Relaxed structures: P21 HfZrO4(001) [ferroelectric hafnia (100)] on Ia-3 Sc2O3(100)

4 cells of HfZrO4(001) on 1 of Sc2O3(100), with [010] along [001]; the film is strained by −2.4% and −2.8% in the plane and +2.1% along its normal. The learned potential PET-MAD placed the film on the substrate, for up to three pairs of terminations. DFT then relaxed up to 6 Å on each side of the interface, with the rest of the substrate held and the rest of the film rigid, and the same atoms of each slab alone.

The interface (32 Hf, 224 O, 64 Sc and 32 Zr atoms), relaxed in r2SCAN+rVV10:
352
Lattice="9.8413 0 0 0 9.8413 0 0 0 57.6" pbc="T T F"
O 6.272 3.726 7.28
O 8.486 6.121 7.279
Sc 5.436 2.523 8.439
Sc 7.379 4.925 8.396
Sc 9.33 7.316 8.443
Sc 2.461 0.001 8.848
O 3.631 1.706 9.127
O 1.294 8.139 9.125
O 6.395 1.089 9.428
O 8.736 3.509 9.434
O 6.023 6.335 9.433
O 8.369 8.752 9.429
O 1.22 0.989 9.934
O 3.703 8.853 9.935
O 6.046 3.674 9.951
O 8.712 6.167 9.95
Sc 7.507 2.391 10.602
Sc 7.256 7.45 10.602
Sc 5.036 0.363 10.706
Sc 9.727 9.479 10.708
Sc 2.496 2.328 10.8
Sc 9.573 4.614 10.821
Sc 5.191 5.227 10.822
Sc 2.428 7.515 10.802
O 3.816 3.744 11.627
O 1.106 6.099 11.626
O 8.817 1.152 11.685
O 5.946 8.691 11.686
O 1.144 3.413 11.936
O 3.778 6.429 11.937
O 3.425 1.072 12.008
O 1.496 8.77 12.008
O 6.117 1.499 12.136
O 8.262 3.804 12.088
O 6.502 6.04 12.088
O 8.647 8.345 12.135
Sc 7.38 0 12.839
Sc 2.46 4.919 12.754
Sc 9.483 2.446 13.17
Sc 4.604 2.463 13.164
Sc 0.318 7.379 13.165
Sc 5.28 7.397 13.169
Sc 2.46 0 13.539
Sc 7.38 4.921 13.571
O 1.17 1.522 14.23
O 6.091 3.399 14.23
O 8.671 6.442 14.23
O 3.75 8.32 14.23
O 8.32 1.066 14.334
O 3.399 3.855 14.334
O 1.522 5.987 14.334
O 6.442 8.775 14.334
O 3.855 1.17 14.685
O 8.775 3.75 14.685
O 5.987 6.091 14.685
O 1.066 8.671 14.685
Sc 0 0.351 15.624
Sc 2.46 2.46 15.624
Sc 7.381 2.46 15.624
Sc 4.921 4.57 15.624
Sc 0 5.272 15.624
Sc 2.46 7.381 15.624
Sc 7.381 7.381 15.624
Sc 4.921 9.49 15.624
O 5.987 1.17 16.563
O 1.066 3.75 16.563
O 3.855 6.091 16.563
O 8.775 8.671 16.563
O 1.522 1.066 16.914
O 6.442 3.855 16.914
O 8.32 5.987 16.914
O 3.399 8.775 16.914
O 8.671 1.522 17.018
O 3.75 3.399 17.018
O 1.17 6.442 17.018
O 6.091 8.32 17.018
Sc 7.381 0 17.733
Sc 2.46 4.921 17.733
Sc 0.351 2.46 18.084
Sc 5.272 2.46 18.084
Sc 4.57 7.381 18.084
Sc 9.49 7.381 18.084
Sc 2.46 0 18.435
Sc 7.381 4.921 18.435
O 3.75 1.522 19.15
O 8.671 3.399 19.15
O 6.091 6.442 19.15
O 1.17 8.32 19.15
O 6.442 1.066 19.254
O 1.522 3.855 19.254
O 3.399 5.987 19.254
O 8.32 8.775 19.254
O 1.066 1.17 19.606
O 5.987 3.75 19.606
O 8.775 6.091 19.606
O 3.855 8.671 19.606
Sc 4.921 0.351 20.544
Sc 2.46 2.46 20.544
Sc 7.381 2.46 20.544
Sc 0 4.57 20.544
Sc 4.921 5.272 20.544
Sc 2.46 7.381 20.544
Sc 7.381 7.381 20.544
Sc 0 9.49 20.544
O 8.775 1.17 21.483
O 3.855 3.75 21.483
O 1.066 6.091 21.483
O 5.987 8.671 21.483
O 3.399 1.066 21.835
O 8.32 3.855 21.835
O 6.442 5.987 21.835
O 1.522 8.775 21.835
O 6.091 1.522 21.939
O 1.17 3.399 21.939
O 3.75 6.442 21.939
O 8.671 8.32 21.939
Sc 2.461 4.921 22.583
Sc 7.378 9.838 22.621
Sc 4.554 2.437 23.01
Sc 9.511 2.457 23.005
Sc 0.367 7.402 23.006
Sc 5.248 7.381 23.011
Sc 2.463 9.838 23.349
Sc 7.374 4.917 23.427
O 1.179 1.5 24.013
O 8.335 1.049 24.139
O 3.338 3.832 24.086
O 1.591 6.016 24.079
O 3.741 8.325 24.052
O 6.422 8.782 24.144
O 6.051 3.412 24.243
O 8.695 6.428 24.228
O 3.87 1.158 24.501
O 8.743 3.736 24.544
O 5.999 6.098 24.55
O 1.054 8.67 24.502
Sc 4.672 4.603 25.349
Sc 0.238 5.241 25.318
Sc 7.384 2.26 25.378
Sc 7.361 7.566 25.387
Sc 0.046 0.317 25.477
Sc 2.494 2.384 25.524
Sc 4.858 9.496 25.511
Sc 2.427 7.459 25.555
O 6.145 0.998 26.271
O 1.077 3.719 26.34
O 8.607 8.821 26.281
O 3.842 6.122 26.411
O 1.417 1.129 26.675
O 3.735 3.501 26.71
O 1.167 6.334 26.683
O 3.495 8.699 26.756
O 8.571 1.63 26.954
O 6.152 8.205 26.955
Sc 2.437 4.921 27.517
Sc 7.369 9.832 27.537
Sc 0.362 2.425 27.796
Sc 4.556 7.403 27.877
O 1.452 3.787 28.967
O 3.498 5.936 29.1
O 6.274 0.95 29.285
O 6.135 6.359 29.274
O 1.069 1.207 29.376
O 8.754 3.381 29.411
O 8.512 8.855 29.398
O 0.752 6.381 29.497
O 3.905 8.524 29.588
O 4.174 3.347 29.743
Hf 2.462 2.492 30.247
Hf 7.29 2.35 30.318
Hf 2.367 7.15 30.345
Hf 0.133 4.745 30.449
Hf 7.451 7.356 30.35
Hf 4.878 5.073 30.493
Hf 4.928 0.03 30.619
Hf 0.032 9.839 30.579
O 6.574 4.004 31.04
O 1.644 8.824 31.155
O 6.497 8.808 31.243
O 1.697 3.844 31.411
O 8.602 6.153 31.43
O 8.54 1.304 31.499
O 3.612 1.333 31.551
O 3.653 6.331 31.706
O 6.102 1.381 31.936
O 6.139 6.297 31.928
O 1.142 1.279 31.995
O 1.208 6.184 31.987
O 9.063 3.874 32.272
O 9.011 8.761 32.269
O 4.271 4.038 32.422
O 4.224 8.927 32.425
Zr 7.343 4.926 32.873
Zr 2.43 0.022 32.965
Zr 7.326 0.029 32.958
Zr 2.469 4.947 33.042
Zr 9.83 2.333 33.3
Zr 4.878 2.351 33.295
Zr 4.909 7.239 33.31
Zr 9.826 7.203 33.276
O 6.731 3.25 33.808
O 1.782 8.16 33.82
O 1.791 3.249 33.888
O 6.722 8.194 33.858
O 8.592 0.956 34.328
O 8.587 5.872 34.304
O 3.659 0.976 34.363
O 3.681 5.896 34.427
O 1.207 0.942 34.61
O 6.12 0.963 34.588
O 1.205 5.872 34.611
O 6.133 5.874 34.584
O 4.267 3.264 35.133
O 9.187 3.264 35.133
O 4.267 8.185 35.133
O 9.187 8.185 35.133
Hf 2.435 2.307 35.636
Hf 7.355 2.307 35.636
Hf 2.435 7.227 35.636
Hf 7.355 7.227 35.636
Hf 4.893 0.043 35.993
Hf 9.814 0.043 35.993
Hf 4.893 4.964 35.993
Hf 9.814 4.964 35.993
O 1.802 4.01 36.495
O 6.723 4.01 36.495
O 1.802 8.931 36.495
O 6.723 8.931 36.495
O 3.652 1.398 37.06
O 8.572 1.398 37.06
O 3.652 6.319 37.06
O 8.572 6.319 37.06
O 1.19 1.401 37.22
O 6.111 1.401 37.22
O 1.19 6.322 37.22
O 6.111 6.322 37.22
O 4.278 4.035 37.802
O 9.199 4.035 37.802
O 4.278 8.956 37.802
O 9.199 8.956 37.802
Zr 2.42 0.044 38.315
Zr 7.341 0.044 38.315
Zr 2.42 4.965 38.315
Zr 7.341 4.965 38.315
Zr 4.884 2.32 38.67
Zr 9.804 2.32 38.67
Zr 4.884 7.241 38.67
Zr 9.804 7.241 38.67
O 1.829 3.249 39.184
O 6.75 3.249 39.184
O 1.829 8.17 39.184
O 6.75 8.17 39.184
O 3.656 0.962 39.764
O 8.576 0.962 39.764
O 3.656 5.883 39.764
O 8.576 5.883 39.764
O 1.195 0.962 39.927
O 6.115 0.962 39.927
O 1.195 5.883 39.927
O 6.115 5.883 39.927
O 4.267 3.266 40.491
O 9.187 3.266 40.491
O 4.267 8.186 40.491
O 9.187 8.186 40.491
Hf 2.435 2.308 40.994
Hf 7.355 2.308 40.994
Hf 2.435 7.228 40.994
Hf 7.355 7.228 40.994
Hf 4.893 0.044 41.351
Hf 9.814 0.044 41.351
Hf 4.893 4.965 41.351
Hf 9.814 4.965 41.351
O 1.802 4.012 41.853
O 6.723 4.012 41.853
O 1.802 8.932 41.853
O 6.723 8.932 41.853
O 3.652 1.399 42.418
O 8.572 1.399 42.418
O 3.652 6.32 42.418
O 8.572 6.32 42.418
O 1.19 1.402 42.578
O 6.111 1.402 42.578
O 1.19 6.323 42.578
O 6.111 6.323 42.578
O 4.278 4.036 43.16
O 9.199 4.036 43.16
O 4.278 8.957 43.16
O 9.199 8.957 43.16
Zr 2.42 0.046 43.673
Zr 7.341 0.046 43.673
Zr 2.42 4.966 43.673
Zr 7.341 4.966 43.673
Zr 4.884 2.321 44.028
Zr 9.804 2.321 44.028
Zr 4.884 7.242 44.028
Zr 9.804 7.242 44.028
O 1.829 3.25 44.542
O 6.75 3.25 44.542
O 1.829 8.171 44.542
O 6.75 8.171 44.542
O 3.665 0.968 45.076
O 8.586 0.968 45.076
O 3.665 5.889 45.076
O 8.586 5.889 45.076
O 1.203 0.98 45.354
O 6.124 0.98 45.354
O 1.203 5.9 45.354
O 6.124 5.9 45.354
O 4.217 3.299 45.82
O 9.138 3.299 45.82
O 4.217 8.219 45.82
O 9.138 8.219 45.82
Hf 2.46 2.321 46.373
Hf 7.381 2.321 46.373
Hf 2.46 7.241 46.373
Hf 7.381 7.241 46.373
Hf 4.907 0.021 46.71
Hf 9.828 0.021 46.71
Hf 4.907 4.942 46.71
Hf 9.828 4.942 46.71
O 1.682 3.908 47.303
O 6.602 3.908 47.303
O 1.682 8.829 47.303
O 6.602 8.829 47.303
O 3.679 1.34 47.674
O 8.6 1.34 47.674
O 3.679 6.261 47.674
O 8.6 6.261 47.674
O 1.219 1.31 48.151
O 6.139 1.31 48.151
O 1.219 6.231 48.151
O 6.139 6.231 48.151
O 4.09 3.909 48.468
O 9.011 3.909 48.468
O 4.09 8.829 48.468
O 9.011 8.829 48.468
Zr 2.508 0.009 49.154
Zr 7.428 0.009 49.154
Zr 2.508 4.929 49.154
Zr 7.428 4.929 49.154
Zr 4.914 2.372 49.356
Zr 9.835 2.372 49.356
Zr 4.914 7.292 49.356
Zr 9.835 7.292 49.356
O 1.396 3.604 50.145
O 6.317 3.604 50.145
O 1.396 8.525 50.145
O 6.317 8.525 50.145
O 3.645 1.212 50.33
O 8.565 1.212 50.33
O 3.645 6.133 50.33
O 8.565 6.133 50.33

The strained slab of P21 HfZrO4(001) [ferroelectric hafnia (100)] alone (32 Hf, 128 O and 32 Zr atoms), relaxed in r2SCAN+rVV10:
192
Lattice="9.8413 0 0 0 9.8413 0 0 0 34.56" pbc="T T F"
O 1.17 1.194 6.792
O 6.085 1.192 6.792
O 1.164 6.113 6.792
O 6.091 6.115 6.792
O 3.85 3.604 6.997
O 8.768 3.599 6.998
O 3.847 8.52 6.998
O 8.77 8.525 6.997
Hf 2.441 2.37 7.731
Hf 7.357 2.366 7.732
Hf 2.436 7.287 7.732
Hf 7.362 7.291 7.731
Hf 0.047 0.009 7.96
Hf 4.965 0.004 7.96
Hf 0.044 4.925 7.96
Hf 4.968 4.929 7.96
O 1.6 3.866 8.635
O 6.52 3.866 8.636
O 1.599 8.787 8.636
O 6.52 8.787 8.636
O 3.657 1.315 8.913
O 8.577 1.316 8.914
O 3.657 6.237 8.913
O 8.578 6.236 8.913
O 1.202 1.315 9.424
O 6.123 1.315 9.423
O 1.202 6.236 9.423
O 6.123 6.236 9.424
O 4.173 3.947 9.819
O 9.094 3.948 9.82
O 4.173 8.868 9.82
O 9.093 8.868 9.819
Zr 2.432 0.008 10.402
Zr 7.353 0.008 10.402
Zr 2.432 4.929 10.402
Zr 7.353 4.929 10.402
Zr 4.907 2.323 10.731
Zr 9.827 2.323 10.731
Zr 4.907 7.244 10.731
Zr 9.828 7.244 10.731
O 1.784 3.259 11.289
O 6.705 3.259 11.289
O 1.784 8.18 11.289
O 6.705 8.18 11.289
O 3.662 0.974 11.781
O 8.583 0.973 11.781
O 3.662 5.894 11.781
O 8.583 5.894 11.781
O 1.204 0.953 12.048
O 6.125 0.953 12.048
O 1.204 5.874 12.048
O 6.125 5.874 12.048
O 4.266 3.263 12.575
O 9.187 3.263 12.575
O 4.266 8.184 12.575
O 9.187 8.184 12.575
Hf 2.434 2.305 13.078
Hf 7.355 2.305 13.078
Hf 2.434 7.226 13.078
Hf 7.355 7.226 13.078
Hf 4.892 0.042 13.436
Hf 9.813 0.042 13.436
Hf 4.892 4.962 13.436
Hf 9.813 4.962 13.436
O 1.801 4.009 13.938
O 6.722 4.009 13.938
O 1.801 8.93 13.938
O 6.722 8.93 13.938
O 3.651 1.396 14.502
O 8.572 1.396 14.502
O 3.651 6.317 14.502
O 8.572 6.317 14.502
O 1.19 1.399 14.663
O 6.11 1.399 14.663
O 1.19 6.32 14.663
O 6.11 6.32 14.663
O 4.278 4.034 15.245
O 9.198 4.034 15.245
O 4.278 8.954 15.245
O 9.198 8.954 15.245
Zr 2.42 0.043 15.757
Zr 7.34 0.043 15.757
Zr 2.42 4.964 15.757
Zr 7.34 4.964 15.757
Zr 4.883 2.319 16.113
Zr 9.804 2.319 16.113
Zr 4.883 7.239 16.113
Zr 9.804 7.239 16.113
O 1.829 3.248 16.627
O 6.749 3.248 16.627
O 1.829 8.168 16.627
O 6.749 8.168 16.627
O 3.655 0.961 17.206
O 8.576 0.961 17.206
O 3.655 5.881 17.206
O 8.576 5.881 17.206
O 1.194 0.961 17.369
O 6.115 0.961 17.369
O 1.194 5.881 17.369
O 6.115 5.881 17.369
O 4.266 3.264 17.933
O 9.187 3.264 17.933
O 4.266 8.185 17.933
O 9.187 8.185 17.933
Hf 2.434 2.306 18.436
Hf 7.355 2.306 18.436
Hf 2.434 7.227 18.436
Hf 7.355 7.227 18.436
Hf 4.892 0.043 18.794
Hf 9.813 0.043 18.794
Hf 4.892 4.963 18.794
Hf 9.813 4.963 18.794
O 1.801 4.01 19.296
O 6.722 4.01 19.296
O 1.801 8.931 19.296
O 6.722 8.931 19.296
O 3.651 1.397 19.86
O 8.572 1.397 19.86
O 3.651 6.318 19.86
O 8.572 6.318 19.86
O 1.19 1.401 20.021
O 6.11 1.401 20.021
O 1.19 6.321 20.021
O 6.11 6.321 20.021
O 4.278 4.035 20.603
O 9.198 4.035 20.603
O 4.278 8.956 20.603
O 9.198 8.956 20.603
Zr 2.42 0.044 21.115
Zr 7.34 0.044 21.115
Zr 2.42 4.965 21.115
Zr 7.34 4.965 21.115
Zr 4.883 2.32 21.471
Zr 9.804 2.32 21.471
Zr 4.883 7.241 21.471
Zr 9.804 7.241 21.471
O 1.829 3.249 21.985
O 6.749 3.249 21.985
O 1.829 8.169 21.985
O 6.749 8.169 21.985
O 3.665 0.967 22.519
O 8.586 0.967 22.519
O 3.665 5.887 22.519
O 8.586 5.887 22.519
O 1.203 0.978 22.796
O 6.123 0.978 22.796
O 1.203 5.899 22.796
O 6.123 5.899 22.796
O 4.217 3.297 23.262
O 9.137 3.297 23.262
O 4.217 8.218 23.262
O 9.137 8.218 23.262
Hf 2.46 2.319 23.815
Hf 7.38 2.319 23.815
Hf 2.46 7.24 23.815
Hf 7.38 7.24 23.815
Hf 4.906 0.019 24.153
Hf 9.827 0.019 24.153
Hf 4.906 4.94 24.153
Hf 9.827 4.94 24.153
O 1.681 3.907 24.745
O 6.602 3.907 24.745
O 1.681 8.827 24.745
O 6.602 8.827 24.745
O 3.679 1.339 25.117
O 8.599 1.339 25.117
O 3.679 6.259 25.117
O 8.599 6.259 25.117
O 1.218 1.309 25.593
O 6.139 1.309 25.593
O 1.218 6.229 25.593
O 6.139 6.229 25.593
O 4.09 3.907 25.911
O 9.01 3.907 25.911
O 4.09 8.828 25.911
O 9.01 8.828 25.911
Zr 2.507 0.007 26.597
Zr 7.428 0.007 26.597
Zr 2.507 4.928 26.597
Zr 7.428 4.928 26.597
Zr 4.913 2.37 26.798
Zr 9.834 2.37 26.798
Zr 4.913 7.291 26.798
Zr 9.834 7.291 26.798
O 1.396 3.603 27.587
O 6.316 3.603 27.587
O 1.396 8.524 27.587
O 6.316 8.524 27.587
O 3.644 1.21 27.773
O 8.565 1.21 27.773
O 3.644 6.131 27.773
O 8.565 6.131 27.773

The interface (32 Hf, 224 O, 64 Sc and 32 Zr atoms), relaxed in r2SCAN+rVV10:
352
Lattice="9.8413 0 0 0 9.8413 0 0 0 57.6" pbc="T T F"
O 6.272 3.726 7.279
O 8.486 6.121 7.278
Sc 5.436 2.523 8.438
Sc 7.379 4.925 8.395
Sc 9.33 7.316 8.442
Sc 2.461 0.001 8.848
O 3.631 1.706 9.127
O 1.294 8.139 9.125
O 6.395 1.089 9.428
O 8.736 3.509 9.433
O 6.023 6.335 9.432
O 8.369 8.752 9.429
O 1.22 0.989 9.934
O 8.712 6.167 9.95
O 3.703 8.853 9.935
O 6.046 3.674 9.95
Sc 7.507 2.391 10.601
Sc 7.256 7.45 10.602
Sc 5.036 0.363 10.706
Sc 9.727 9.479 10.707
Sc 2.496 2.328 10.8
Sc 9.573 4.614 10.821
Sc 5.191 5.227 10.822
Sc 2.428 7.515 10.801
O 3.816 3.744 11.626
O 1.106 6.099 11.625
O 8.817 1.152 11.684
O 5.946 8.691 11.685
O 1.144 3.413 11.936
O 3.778 6.429 11.936
O 3.425 1.072 12.007
O 1.496 8.77 12.007
O 6.117 1.499 12.135
O 8.262 3.804 12.087
O 6.502 6.04 12.087
O 8.647 8.345 12.135
Sc 7.38 0 12.838
Sc 2.46 4.919 12.753
Sc 9.483 2.446 13.169
Sc 4.604 2.463 13.164
Sc 0.318 7.379 13.164
Sc 5.28 7.397 13.169
Sc 2.46 0 13.538
Sc 7.38 4.921 13.57
O 1.17 1.522 14.229
O 6.091 3.399 14.229
O 8.671 6.442 14.229
O 3.75 8.32 14.229
O 8.32 1.066 14.333
O 3.399 3.855 14.333
O 1.522 5.987 14.333
O 6.442 8.775 14.333
O 3.855 1.17 14.684
O 8.775 3.75 14.684
O 5.987 6.091 14.684
O 1.066 8.671 14.684
Sc 0 0.351 15.623
Sc 2.46 2.46 15.623
Sc 7.381 2.46 15.623
Sc 4.921 4.57 15.623
Sc 0 5.272 15.623
Sc 2.46 7.381 15.623
Sc 7.381 7.381 15.623
Sc 4.921 9.49 15.623
O 5.987 1.17 16.562
O 1.066 3.75 16.562
O 3.855 6.091 16.562
O 8.775 8.671 16.562
O 1.522 1.066 16.913
O 6.442 3.855 16.913
O 8.32 5.987 16.913
O 3.399 8.775 16.913
O 8.671 1.522 17.017
O 3.75 3.399 17.017
O 1.17 6.442 17.017
O 6.091 8.32 17.017
Sc 7.381 0 17.732
Sc 2.46 4.921 17.732
Sc 0.351 2.46 18.084
Sc 5.272 2.46 18.084
Sc 4.57 7.381 18.084
Sc 9.49 7.381 18.084
Sc 2.46 0 18.435
Sc 7.381 4.921 18.435
O 3.75 1.522 19.149
O 8.671 3.399 19.149
O 6.091 6.442 19.149
O 1.17 8.32 19.149
O 6.442 1.066 19.254
O 1.522 3.855 19.254
O 3.399 5.987 19.254
O 8.32 8.775 19.254
O 1.066 1.17 19.605
O 5.987 3.75 19.605
O 8.775 6.091 19.605
O 3.855 8.671 19.605
Sc 4.921 0.351 20.544
Sc 2.46 2.46 20.544
Sc 7.381 2.46 20.544
Sc 0 4.57 20.544
Sc 4.921 5.272 20.544
Sc 2.46 7.381 20.544
Sc 7.381 7.381 20.544
Sc 0 9.49 20.544
O 8.775 1.17 21.483
O 3.855 3.75 21.483
O 1.066 6.091 21.483
O 5.987 8.671 21.483
O 3.399 1.066 21.834
O 8.32 3.855 21.834
O 6.442 5.987 21.834
O 1.522 8.775 21.834
O 6.091 1.522 21.938
O 1.17 3.399 21.938
O 3.75 6.442 21.938
O 8.671 8.32 21.938
Sc 2.461 4.921 22.583
Sc 7.379 9.838 22.62
Sc 4.556 2.437 23.008
Sc 9.511 2.458 23.005
Sc 0.367 7.402 23.006
Sc 5.248 7.381 23.01
Sc 2.464 9.836 23.348
Sc 7.376 4.918 23.426
O 1.181 1.499 24.012
O 8.336 1.05 24.138
O 3.34 3.832 24.084
O 1.591 6.016 24.081
O 3.741 8.323 24.053
O 6.422 8.783 24.142
O 6.053 3.413 24.239
O 8.696 6.429 24.227
O 3.872 1.156 24.499
O 8.745 3.737 24.544
O 6.001 6.098 24.548
O 1.055 8.67 24.502
Sc 4.678 4.602 25.344
Sc 0.238 5.243 25.32
Sc 7.386 2.26 25.378
Sc 7.361 7.568 25.386
Sc 0.046 0.319 25.478
Sc 2.498 2.38 25.52
Sc 4.86 9.496 25.512
Sc 2.428 7.459 25.556
O 6.144 1.001 26.27
O 1.085 3.719 26.331
O 8.608 8.821 26.279
O 3.845 6.119 26.411
O 1.419 1.13 26.675
O 3.745 3.496 26.707
O 1.17 6.331 26.691
O 3.494 8.698 26.755
O 8.577 1.63 26.947
O 6.15 8.206 26.95
Sc 2.447 4.911 27.506
Sc 7.371 9.833 27.538
Sc 0.365 2.433 27.79
Sc 4.557 7.402 27.877
O 1.451 3.803 28.963
O 3.475 5.936 29.103
O 6.274 0.951 29.285
O 6.13 6.378 29.284
O 1.07 1.221 29.369
O 8.752 3.377 29.395
O 8.487 8.896 29.383
O 0.686 6.433 29.527
O 3.905 8.527 29.574
O 4.203 3.317 29.753
Zr 7.28 2.365 30.329
Zr 2.458 2.499 30.275
Zr 2.346 7.165 30.358
Zr 7.457 7.369 30.369
Zr 0.109 4.759 30.459
Zr 4.863 5.071 30.515
Zr 0.024 0.014 30.579
Zr 4.911 0.038 30.624
O 6.587 4.035 31.067
O 1.664 8.872 31.173
O 6.493 8.832 31.266
O 1.713 3.908 31.405
O 8.535 1.303 31.538
O 8.584 6.158 31.494
O 3.62 1.343 31.61
O 3.639 6.334 31.735
O 1.15 1.329 32.002
O 6.098 1.394 31.966
O 1.193 6.214 32.018
O 6.122 6.305 31.961
O 9.041 3.858 32.288
O 8.985 8.745 32.277
O 4.225 4.016 32.437
O 4.184 8.905 32.439
Hf 7.342 4.944 32.888
Hf 2.426 0.043 32.968
Hf 7.322 0.042 32.958
Hf 2.457 4.968 33.048
Hf 9.822 2.333 33.317
Hf 4.875 2.352 33.31
Hf 4.902 7.244 33.322
Hf 9.816 7.214 33.297
O 6.694 3.286 33.815
O 1.738 8.207 33.828
O 1.747 3.293 33.893
O 6.686 8.227 33.865
O 8.576 0.962 34.312
O 8.572 5.878 34.294
O 3.642 0.985 34.352
O 3.664 5.907 34.415
O 1.192 0.962 34.599
O 6.109 0.977 34.58
O 1.192 5.892 34.607
O 6.12 5.889 34.58
O 4.269 3.257 35.135
O 9.19 3.257 35.135
O 4.269 8.178 35.135
O 9.19 8.178 35.135
Zr 2.411 2.328 35.648
Zr 7.332 2.328 35.648
Zr 2.411 7.248 35.648
Zr 7.332 7.248 35.648
Zr 4.874 0.052 36.003
Zr 9.795 0.052 36.003
Zr 4.874 4.972 36.003
Zr 9.795 4.972 36.003
O 1.82 4.044 36.517
O 6.741 4.044 36.517
O 1.82 8.964 36.517
O 6.741 8.964 36.517
O 3.647 1.41 37.097
O 8.567 1.41 37.097
O 3.647 6.33 37.097
O 8.567 6.33 37.097
O 1.186 1.41 37.259
O 6.106 1.41 37.259
O 1.186 6.33 37.259
O 6.106 6.33 37.259
O 4.257 4.027 37.824
O 9.178 4.027 37.824
O 4.257 8.948 37.824
O 9.178 8.948 37.824
Hf 2.425 0.064 38.327
Hf 7.346 0.064 38.327
Hf 2.425 4.985 38.327
Hf 7.346 4.985 38.327
Hf 4.884 2.328 38.684
Hf 9.804 2.328 38.684
Hf 4.884 7.248 38.684
Hf 9.804 7.248 38.684
O 1.793 3.281 39.186
O 6.713 3.281 39.186
O 1.793 8.202 39.186
O 6.713 8.202 39.186
O 3.642 0.973 39.75
O 8.563 0.973 39.75
O 3.642 5.894 39.75
O 8.563 5.894 39.75
O 1.181 0.97 39.911
O 6.101 0.97 39.911
O 1.181 5.891 39.911
O 6.101 5.891 39.911
O 4.269 3.256 40.493
O 9.19 3.256 40.493
O 4.269 8.177 40.493
O 9.19 8.177 40.493
Zr 2.411 2.326 41.006
Zr 7.332 2.326 41.006
Zr 2.411 7.247 41.006
Zr 7.332 7.247 41.006
Zr 4.874 0.051 41.361
Zr 9.795 0.051 41.361
Zr 4.874 4.971 41.361
Zr 9.795 4.971 41.361
O 1.82 4.043 41.875
O 6.741 4.043 41.875
O 1.82 8.963 41.875
O 6.741 8.963 41.875
O 3.647 1.409 42.455
O 8.567 1.409 42.455
O 3.647 6.329 42.455
O 8.567 6.329 42.455
O 1.186 1.409 42.617
O 6.106 1.409 42.617
O 1.186 6.329 42.617
O 6.106 6.329 42.617
O 4.257 4.026 43.181
O 9.178 4.026 43.181
O 4.257 8.947 43.181
O 9.178 8.947 43.181
Hf 2.425 0.063 43.684
Hf 7.346 0.063 43.684
Hf 2.425 4.984 43.684
Hf 7.346 4.984 43.684
Hf 4.884 2.327 44.042
Hf 9.804 2.327 44.042
Hf 4.884 7.247 44.042
Hf 9.804 7.247 44.042
O 1.793 3.28 44.544
O 6.713 3.28 44.544
O 1.793 8.201 44.544
O 6.713 8.201 44.544
O 3.655 0.976 45.071
O 8.576 0.976 45.071
O 3.655 5.896 45.071
O 8.576 5.896 45.071
O 1.194 0.989 45.338
O 6.114 0.989 45.338
O 1.194 5.91 45.338
O 6.114 5.91 45.338
O 4.225 3.284 45.827
O 9.146 3.284 45.827
O 4.225 8.205 45.827
O 9.146 8.205 45.827
Zr 2.436 2.341 46.39
Zr 7.356 2.341 46.39
Zr 2.436 7.262 46.39
Zr 7.356 7.262 46.39
Zr 4.882 0.031 46.716
Zr 9.803 0.031 46.716
Zr 4.882 4.951 46.716
Zr 9.803 4.951 46.716
O 1.688 3.955 47.311
O 6.609 3.955 47.311
O 1.688 8.875 47.311
O 6.609 8.875 47.311
O 3.65 1.335 47.699
O 8.57 1.335 47.699
O 3.65 6.256 47.699
O 8.57 6.256 47.699
O 1.19 1.33 48.203
O 6.11 1.33 48.203
O 1.19 6.25 48.203
O 6.11 6.25 48.203
O 4.053 3.892 48.49
O 8.973 3.892 48.49
O 4.053 8.813 48.49
O 8.973 8.813 48.49
Hf 2.492 0.022 49.161
Hf 7.413 0.022 49.161
Hf 2.492 4.943 49.161
Hf 7.413 4.943 49.161
Hf 4.893 2.386 49.388
Hf 9.814 2.386 49.388
Hf 4.893 7.306 49.388
Hf 9.814 7.306 49.388
O 1.374 3.617 50.138
O 6.295 3.617 50.138
O 1.374 8.538 50.138
O 6.295 8.538 50.138
O 3.618 1.213 50.331
O 8.538 1.213 50.331
O 3.618 6.134 50.331
O 8.538 6.134 50.331
